Relaxed structures from a DFT study of C on Si's site at the Frank partial of interstitial type in Si (Fd-3m)

They can include metastable forms and reference structures, such as a clean host or a free molecule. Learned potentials proposed many of the starting structures, and made any amorphous part.

The defect in the dipole's cell (CSi623, charge -2), relaxed in r2SCAN:
624
Lattice="20.0514 -20.3168 -0.0005 20.2121 20.3168 -0.0013 0 0 15.3992" pbc="T T T"
Si 25.351 -12.389 0.019
Si 18.636 -9.754 0.016
Si 14.096 -9.15 0.001
Si 20.889 -9.007 0.038
Si 14.133 -6.758 0.041
Si 25.564 6.768 0.043
Si 18.807 9.023 0.039
Si 25.597 9.16 0.002
Si 21.059 9.767 0.017
Si 14.337 12.414 0.022
Si 25.371 -10.044 0.06
Si 27.656 -9.511 0.104
Si 27.659 -7.126 0.124
Si 20.922 -6.655 0.079
Si 29.925 -6.554 0.143
Si 23.204 -5.966 0.101
Si 16.365 -5.888 0.066
Si 23.254 -3.591 0.141
Si 16.389 -3.509 0.118
Si 11.811 -2.803 0.118
Si 18.665 -2.733 0.13
Si 21.04 2.748 0.13
Si 27.875 2.834 0.135
Si 23.314 3.523 0.12
Si 16.456 3.612 0.142
Si 23.332 5.902 0.068
Si 16.498 5.988 0.101
Si 9.774 6.565 0.133
Si 18.779 6.672 0.08
Si 12.04 7.149 0.122
Si 12.039 9.531 0.107
Si 14.322 10.068 0.06
Si 29.934 -4.162 0.197
Si 25.545 -2.882 0.172
Si 18.721 -0.362 0.195
Si 20.996 0.377 0.195
Si 14.169 2.903 0.169
Si 9.755 4.167 0.177
Si 25.568 -0.469 0.264
Si 14.183 0.483 0.282
Si 11.925 -0.29 0.424
Si 27.825 0.335 0.456
Si 31.322 1.166 1.181
Si 8.303 -1.343 1.469
Si 33.615 1.147 1.535
Si 6.015 -1.142 1.594
Si 33.663 -1.111 1.562
Si 19.743 -19.147 1.746
Si 35.789 -1.938 1.692
Si 5.95 1.121 1.651
Si 3.839 1.952 1.733
Si 37.81 1.983 1.73
Si 22.088 18.343 1.726
Si 19.94 19.157 1.741
Si 17.543 -15.991 1.83
Si 19.74 -15.202 1.85
Si 6.409 -4.781 1.836
Si 8.525 -3.64 1.838
Si 31.15 3.498 1.759
Si 33.245 4.737 1.811
Si 19.946 15.213 1.85
Si 22.143 16 1.831
Si 24.11 -16.063 1.865
Si 26.436 -13.25 1.944
Si 19.737 -12.87 1.894
Si 15.224 -12.238 1.88
Si 21.975 -12.145 1.918
Si 15.248 -9.874 1.921
Si 10.798 -9.568 1.888
Si 17.482 -9.018 1.944
Si 10.874 -7.196 1.885
Si 33.311 -4.676 1.867
Si 35.617 -4.239 1.859
Si 6.356 4.739 1.895
Si 33.251 7.08 1.853
Si 28.819 7.204 1.887
Si 22.209 9.026 1.946
Si 28.897 9.574 1.891
Si 24.442 9.873 1.925
Si 17.714 12.157 1.918
Si 24.455 12.233 1.885
Si 19.952 12.881 1.895
Si 26.643 13.206 1.864
Si 13.244 13.3 1.929
Si 28.739 -10.433 2.033
Si 22 -9.809 1.961
Si 24.278 -9.183 1.987
Si 31.003 -7.487 2.05
Si 24.304 -6.82 2.025
Si 17.513 -6.653 1.986
Si 12.979 -6.013 1.969
Si 19.777 -5.881 2.007
Si 12.982 -3.583 2.034
Si 19.818 -3.516 2.05
Si 26.709 3.602 2.049
Si 19.922 5.894 2.008
Si 26.715 6.029 1.976
Si 13.108 6.214 2.05
Si 22.185 6.663 1.989
Si 15.389 6.835 2.023
Si 8.69 7.503 2.042
Si 15.413 9.2 1.986
Si 17.691 9.822 1.961
Si 10.956 10.451 2.037
Si 26.584 -6.202 2.053
Si 26.619 -3.797 2.094
Si 28.891 -3.149 2.149
Si 22.107 -2.789 2.069
Si 15.236 -2.723 2.05
Si 22.15 -0.414 2.119
Si 17.58 0.429 2.127
Si 24.465 2.738 2.054
Si 17.601 2.805 2.069
Si 10.792 3.158 2.137
Si 19.888 3.531 2.051
Si 13.071 3.806 2.085
Si 15.316 -0.33 2.179
Si 24.424 0.344 2.17
Si 28.794 -0.713 2.447
Si 10.882 0.719 2.426
Si 30.868 0.087 3.223
Si 8.828 -0.071 3.333
Si 5.041 -1.938 3.542
Si 32.522 -1.582 3.523
Si 34.591 1.94 3.5
Si 2.885 -1.165 3.64
Si 36.798 -1.142 3.626
Si 36.755 1.173 3.617
Si 7.151 1.593 3.572
Si 20.755 -18.345 3.676
Si 2.842 1.15 3.66
Si 29.963 4.102 3.74
Si 34.465 4.23 3.733
Si 18.895 18.359 3.655
Si 20.818 -16.001 3.77
Si 23.037 -15.265 3.793
Si 16.429 -15.23 3.754
Si 23.067 -12.95 3.84
Si 16.398 -12.905 3.801
Si 18.617 -12.101 3.822
Si 11.946 -10.237 3.809
Si 14.096 -9.154 3.848
Si 9.723 -6.543 3.8
Si 5.203 -4.229 3.752
Si 9.751 -4.156 3.787
Si 32.242 -3.863 3.813
Si 7.44 3.879 3.817
Si 29.987 6.505 3.774
Si 32.092 7.713 3.782
Si 27.752 10.231 3.816
Si 21.067 12.108 3.824
Si 27.813 12.595 3.795
Si 23.285 12.909 3.806
Si 16.617 12.965 3.836
Si 23.243 15.233 3.762
Si 16.642 15.28 3.788
Si 18.86 16.015 3.765
Si 25.349 -12.393 3.87
Si 25.367 -10.049 3.91
Si 18.631 -9.758 3.866
Si 20.883 -9.012 3.889
Si 14.133 -6.76 3.889
Si 20.915 -6.66 3.93
Si 16.365 -5.889 3.915
Si 23.333 5.901 3.919
Si 18.78 6.672 3.93
Si 25.563 6.77 3.897
Si 18.808 9.023 3.889
Si 25.597 9.161 3.854
Si 21.06 9.766 3.868
Si 14.32 10.075 3.903
Si 14.332 12.424 3.857
Si 27.652 -9.518 3.956
Si 27.652 -7.136 3.975
Si 29.915 -6.55 3.989
Si 23.195 -5.975 3.953
Si 29.932 -4.153 4.037
Si 23.241 -3.599 3.996
Si 16.39 -3.509 3.967
Si 25.525 -2.892 4.028
Si 11.811 -2.803 3.969
Si 18.666 -2.733 3.979
Si 18.726 -0.362 4.041
Si 21.003 0.376 4.04
Si 21.039 2.747 3.981
Si 27.885 2.803 3.974
Si 14.17 2.903 4.019
Si 23.313 3.521 3.972
Si 16.456 3.612 3.992
Si 9.755 4.167 4.027
Si 16.499 5.988 3.951
Si 9.774 6.565 3.983
Si 12.04 7.149 3.972
Si 12.038 9.531 3.957
Si 25.521 -0.474 4.141
Si 14.185 0.483 4.132
Si 11.926 -0.29 4.274
Si 27.772 0.301 4.3
Si 8.302 -1.345 5.321
Si 31.375 1.348 5.277
Si 6.013 -1.142 5.446
Si 33.656 1.146 5.423
Si 33.72 -1.115 5.46
Si 5.95 1.121 5.503
Si 19.715 -19.147 5.585
Si 35.83 -1.941 5.57
Si 3.838 1.951 5.587
Si 37.773 1.978 5.56
Si 22.073 18.346 5.567
Si 19.921 19.157 5.578
Si 24.108 -16.065 5.716
Si 17.53 -15.995 5.674
Si 19.731 -15.206 5.696
Si 13.048 -13.205 5.709
Si 19.732 -12.873 5.743
Si 15.233 -12.226 5.732
Si 10.801 -9.575 5.734
Si 10.876 -7.201 5.732
Si 6.409 -4.782 5.688
Si 33.328 -4.724 5.741
Si 35.624 -4.242 5.712
Si 8.524 -3.642 5.689
Si 31.165 3.637 5.673
Si 6.354 4.738 5.746
Si 33.275 4.784 5.676
Si 28.838 7.171 5.718
Si 28.907 9.552 5.729
Si 24.455 12.233 5.736
Si 19.949 12.884 5.742
Si 26.643 13.204 5.717
Si 19.942 15.216 5.695
Si 22.14 16.003 5.678
Si 26.435 -13.252 5.795
Si 21.971 -12.147 5.767
Si 15.251 -9.865 5.772
Si 21.998 -9.811 5.811
Si 24.276 -9.185 5.837
Si 17.483 -9.015 5.795
Si 17.512 -6.651 5.837
Si 12.98 -6.016 5.818
Si 26.722 6.016 5.82
Si 22.186 6.662 5.841
Si 22.21 9.025 5.797
Si 15.411 9.203 5.831
Si 17.69 9.823 5.809
Si 24.442 9.873 5.777
Si 17.711 12.159 5.764
Si 13.252 13.267 5.792
Si 28.737 -10.437 5.884
Si 31 -7.487 5.897
Si 24.303 -6.821 5.876
Si 26.584 -6.203 5.904
Si 19.775 -5.881 5.859
Si 26.623 -3.797 5.943
Si 12.983 -3.584 5.883
Si 19.814 -3.517 5.902
Si 22.1 -2.791 5.924
Si 15.238 -2.724 5.9
Si 24.466 2.734 5.904
Si 17.602 2.805 5.92
Si 19.889 3.53 5.903
Si 26.72 3.588 5.889
Si 13.072 3.807 5.935
Si 19.923 5.894 5.859
Si 13.108 6.214 5.9
Si 15.389 6.837 5.87
Si 8.689 7.5 5.893
Si 10.953 10.45 5.885
Si 28.899 -3.15 6
Si 22.13 -0.415 5.981
Si 15.32 -0.33 6.029
Si 24.392 0.342 6.038
Si 17.586 0.429 5.977
Si 10.793 3.159 5.987
Si 28.815 -0.716 6.292
Si 10.883 0.72 6.275
Si 8.831 -0.071 7.181
Si 30.861 0.089 7.176
Si 5.027 -1.935 7.39
Si 32.526 -1.582 7.386
Si 7.155 1.593 7.42
Si 34.622 1.943 7.376
Si 20.732 -18.347 7.52
Si 2.867 -1.165 7.488
Si 36.834 -1.139 7.496
Si 2.824 1.15 7.506
Si 36.78 1.175 7.486
Si 18.92 18.357 7.516
Si 20.809 -16.003 7.618
Si 23.031 -15.266 7.642
Si 16.439 -15.226 7.609
Si 9.725 -6.55 7.649
Si 5.198 -4.226 7.601
Si 9.752 -4.161 7.636
Si 29.946 4.149 7.632
Si 34.479 4.234 7.594
Si 29.977 6.536 7.648
Si 32.093 7.724 7.64
Si 27.817 12.58 7.642
Si 23.238 15.235 7.611
Si 16.648 15.276 7.639
Si 18.865 16.013 7.617
Si 23.064 -12.951 7.689
Si 16.402 -12.902 7.654
Si 25.347 -12.394 7.72
Si 18.62 -12.099 7.673
Si 11.944 -10.23 7.663
Si 18.632 -9.756 7.717
Si 14.097 -9.151 7.701
Si 20.884 -9.011 7.739
Si 14.133 -6.759 7.741
Si 32.246 -3.866 7.664
Si 7.441 3.88 7.667
Si 25.572 6.763 7.744
Si 18.806 9.025 7.738
Si 25.601 9.155 7.702
Si 21.058 9.768 7.717
Si 27.763 10.211 7.663
Si 21.063 12.111 7.673
Si 14.34 12.406 7.717
Si 23.282 12.911 7.655
Si 16.62 12.962 7.688
Si 25.366 -10.049 7.76
Si 27.652 -9.518 7.806
Si 27.653 -7.135 7.826
Si 20.917 -6.659 7.781
Si 29.918 -6.552 7.839
Si 23.197 -5.972 7.804
Si 16.365 -5.888 7.767
Si 23.246 -3.597 7.847
Si 16.39 -3.509 7.819
Si 11.812 -2.806 7.818
Si 18.666 -2.733 7.832
Si 21.042 2.748 7.832
Si 27.888 2.806 7.826
Si 23.318 3.521 7.823
Si 16.455 3.614 7.841
Si 23.337 5.9 7.769
Si 16.497 5.991 7.801
Si 9.774 6.565 7.833
Si 18.779 6.673 7.779
Si 12.039 7.15 7.822
Si 12.038 9.533 7.807
Si 14.324 10.063 7.758
Si 29.936 -4.155 7.891
Si 25.532 -2.89 7.879
Si 18.723 -0.361 7.898
Si 21 0.377 7.903
Si 14.17 2.902 7.869
Si 9.755 4.167 7.877
Si 25.526 -0.471 7.994
Si 14.185 0.483 7.981
Si 11.926 -0.291 8.123
Si 27.784 0.297 8.153
Si 8.3 -1.346 9.166
Si 31.36 1.335 9.224
Si 6.012 -1.142 9.29
Si 33.731 -1.115 9.313
Si 5.949 1.121 9.347
Si 33.647 1.146 9.28
Si 19.72 -19.146 9.447
Si 35.839 -1.942 9.425
Si 3.837 1.951 9.428
Si 37.78 1.98 9.431
Si 22.075 18.346 9.427
Si 19.923 19.158 9.445
Si 17.532 -15.993 9.532
Si 19.733 -15.205 9.55
Si 6.408 -4.783 9.532
Si 8.524 -3.642 9.536
Si 31.168 3.637 9.54
Si 33.277 4.786 9.532
Si 19.941 15.216 9.55
Si 22.139 16.003 9.531
Si 24.108 -16.064 9.563
Si 26.436 -13.251 9.644
Si 13.049 -13.203 9.563
Si 19.734 -12.871 9.595
Si 15.235 -12.225 9.584
Si 21.973 -12.145 9.618
Si 15.252 -9.864 9.623
Si 10.801 -9.576 9.591
Si 17.485 -9.013 9.646
Si 10.874 -7.201 9.586
Si 33.337 -4.727 9.588
Si 35.631 -4.242 9.562
Si 6.355 4.739 9.595
Si 28.839 7.175 9.598
Si 22.209 9.026 9.644
Si 28.906 9.554 9.595
Si 24.443 9.872 9.622
Si 17.711 12.159 9.618
Si 24.455 12.232 9.582
Si 19.949 12.884 9.595
Si 26.643 13.203 9.559
Si 13.255 13.266 9.643
Si 28.739 -10.434 9.735
Si 22.001 -9.808 9.661
Si 24.279 -9.181 9.688
Si 31.003 -7.482 9.75
Si 24.308 -6.817 9.726
Si 17.514 -6.649 9.688
Si 12.979 -6.016 9.67
Si 19.779 -5.878 9.71
Si 12.982 -3.585 9.734
Si 26.726 3.587 9.745
Si 19.922 5.895 9.707
Si 26.724 6.016 9.676
Si 13.108 6.214 9.749
Si 22.186 6.663 9.688
Si 15.388 6.838 9.724
Si 8.689 7.502 9.743
Si 15.411 9.203 9.69
Si 17.69 9.823 9.661
Si 10.954 10.454 9.736
Si 26.589 -6.196 9.755
Si 26.633 -3.789 9.796
Si 19.82 -3.514 9.754
Si 22.11 -2.786 9.777
Si 15.235 -2.724 9.751
Si 22.148 -0.411 9.838
Si 17.579 0.43 9.827
Si 24.473 2.736 9.756
Si 17.6 2.806 9.769
Si 10.792 3.158 9.836
Si 19.888 3.531 9.751
Si 13.071 3.807 9.784
Si 28.911 -3.145 9.858
Si 15.315 -0.331 9.88
Si 24.422 0.346 9.904
Si 10.881 0.719 10.124
Si 28.839 -0.714 10.163
Si 8.827 -0.072 11.028
Si 30.87 0.064 11.132
Si 5.039 -1.938 11.238
Si 32.55 -1.589 11.24
Si 34.601 1.952 11.23
Si 2.883 -1.165 11.338
Si 36.761 1.176 11.348
Si 7.151 1.593 11.268
Si 20.754 -18.344 11.368
Si 5.202 -4.229 11.449
Si 36.808 -1.139 11.367
Si 2.841 1.15 11.354
Si 18.902 18.36 11.377
Si 20.819 -16 11.468
Si 23.038 -15.262 11.492
Si 16.435 -15.224 11.464
Si 16.402 -12.9 11.507
Si 23.07 -12.947 11.539
Si 18.621 -12.096 11.524
Si 11.946 -10.235 11.518
Si 9.722 -6.544 11.499
Si 9.75 -4.156 11.485
Si 32.264 -3.868 11.512
Si 7.441 3.879 11.516
Si 29.969 4.113 11.511
Si 34.47 4.24 11.456
Si 29.99 6.512 11.52
Si 32.096 7.715 11.498
Si 27.753 10.23 11.512
Si 21.066 12.109 11.522
Si 27.813 12.594 11.491
Si 23.284 12.909 11.504
Si 16.618 12.964 11.541
Si 23.242 15.233 11.46
Si 16.644 15.278 11.495
Si 18.861 16.015 11.471
Si 25.351 -12.388 11.57
Si 25.372 -10.043 11.61
Si 18.635 -9.753 11.567
Si 14.097 -9.154 11.552
Si 20.889 -9.006 11.59
Si 14.133 -6.76 11.592
Si 20.924 -6.653 11.631
Si 16.365 -5.889 11.617
Si 23.333 5.901 11.617
Si 18.779 6.672 11.629
Si 25.566 6.767 11.593
Si 18.807 9.024 11.588
Si 25.598 9.159 11.552
Si 21.059 9.767 11.566
Si 14.321 10.075 11.615
Si 14.333 12.424 11.581
Si 27.658 -9.509 11.657
Si 27.663 -7.124 11.676
Si 29.926 -6.538 11.694
Si 23.207 -5.962 11.655
Si 23.262 -3.586 11.698
Si 16.388 -3.509 11.668
Si 25.553 -2.868 11.732
Si 11.81 -2.804 11.668
Si 18.664 -2.733 11.68
Si 18.72 -0.362 11.745
Si 20.995 0.377 11.747
Si 21.039 2.748 11.68
Si 27.902 2.801 11.678
Si 14.17 2.903 11.719
Si 23.314 3.522 11.67
Si 16.455 3.612 11.691
Si 9.755 4.167 11.726
Si 16.499 5.988 11.651
Si 9.774 6.565 11.683
Si 12.04 7.149 11.671
Si 12.038 9.532 11.656
Si 29.956 -4.137 11.751
Si 14.183 0.483 11.832
Si 25.586 -0.453 11.864
Si 11.924 -0.29 11.973
Si 27.884 0.309 12.069
Si 8.302 -1.344 13.018
Si 6.014 -1.142 13.142
Si 33.705 -1.106 13.187
Si 5.951 1.12 13.199
Si 33.667 1.151 13.15
Si 19.739 -19.146 13.287
Si 35.816 -1.942 13.305
Si 31.364 1.176 13.292
Si 3.84 1.952 13.282
Si 37.805 1.985 13.266
Si 22.086 18.344 13.272
Si 19.938 19.157 13.288
Si 24.11 -16.063 13.414
Si 17.545 -15.989 13.378
Si 19.743 -15.198 13.397
Si 19.742 -12.865 13.444
Si 15.226 -12.237 13.437
Si 10.799 -9.569 13.439
Si 10.874 -7.196 13.434
Si 6.409 -4.781 13.384
Si 35.622 -4.243 13.421
Si 8.524 -3.64 13.387
Si 31.145 3.536 13.438
Si 6.356 4.739 13.444
Si 33.253 4.744 13.399
Si 33.252 7.085 13.419
Si 28.823 7.199 13.433
Si 28.898 9.571 13.436
Si 24.455 12.233 13.433
Si 19.952 12.881 13.443
Si 26.642 13.207 13.412
Si 19.945 15.213 13.397
Si 22.143 16.001 13.379
Si 26.437 -13.251 13.493
Si 21.981 -12.136 13.467
Si 15.249 -9.873 13.474
Si 22.012 -9.796 13.51
Si 24.293 -9.163 13.537
Si 17.482 -9.017 13.495
Si 17.512 -6.652 13.537
Si 12.979 -6.014 13.519
Si 33.317 -4.682 13.47
Si 26.718 6.021 13.522
Si 22.185 6.663 13.538
Si 22.209 9.026 13.495
Si 15.412 9.201 13.537
Si 17.691 9.822 13.51
Si 24.442 9.873 13.473
Si 17.713 12.158 13.467
Si 13.247 13.297 13.51
Si 28.74 -10.434 13.584
Si 31.003 -7.484 13.599
Si 24.332 -6.791 13.574
Si 26.621 -6.156 13.603
Si 19.776 -5.88 13.558
Si 26.688 -3.728 13.644
Si 12.982 -3.583 13.583
Si 19.817 -3.516 13.6
Si 22.105 -2.788 13.621
Si 15.236 -2.723 13.6
Si 24.466 2.737 13.602
Si 17.601 2.805 13.619
Si 19.888 3.531 13.601
Si 26.718 3.591 13.585
Si 13.071 3.807 13.634
Si 19.922 5.895 13.558
Si 13.108 6.214 13.599
Si 15.389 6.836 13.572
Si 8.69 7.502 13.592
Si 10.956 10.452 13.585
Si 28.993 -3.06 13.724
Si 22.137 -0.413 13.678
Si 15.315 -0.33 13.729
Si 24.404 0.345 13.731
Si 17.58 0.43 13.677
Si 10.792 3.158 13.686
Si 10.882 0.72 13.974
Si 29.155 -0.58 14.164
C 30.942 0.068 14.847
Si 8.829 -0.071 14.88
Si 32.331 -1.369 15.031
Si 5.038 -1.937 15.09
Si 7.153 1.593 15.12
Si 34.675 1.934 15.079
Si 20.751 -18.343 15.221
Si 2.881 -1.165 15.189
Si 36.85 -1.139 15.204
Si 2.838 1.15 15.206
Si 36.824 1.173 15.189
Si 18.932 18.35 15.22
Si 20.819 -15.999 15.318
Si 23.038 -15.263 15.342
Si 16.449 -15.224 15.309
Si 9.723 -6.543 15.349
Si 5.202 -4.227 15.3
Si 9.751 -4.156 15.336
Si 29.916 4.183 15.333
Si 34.497 4.223 15.297
Si 32.09 7.728 15.342
Si 27.813 12.594 15.342
Si 23.242 15.233 15.311
Si 16.647 15.275 15.344
Si 18.867 16.008 15.319
Si 16.407 -12.901 15.354
Si 23.069 -12.947 15.389
Si 18.624 -12.096 15.372
Si 11.946 -10.227 15.364
Si 32.209 -3.722 15.356
Si 7.441 3.879 15.366
Si 29.969 6.562 15.352
Si 27.752 10.23 15.363
Si 21.067 12.109 15.373
Si 23.285 12.909 15.354
Si 16.62 12.961 15.39
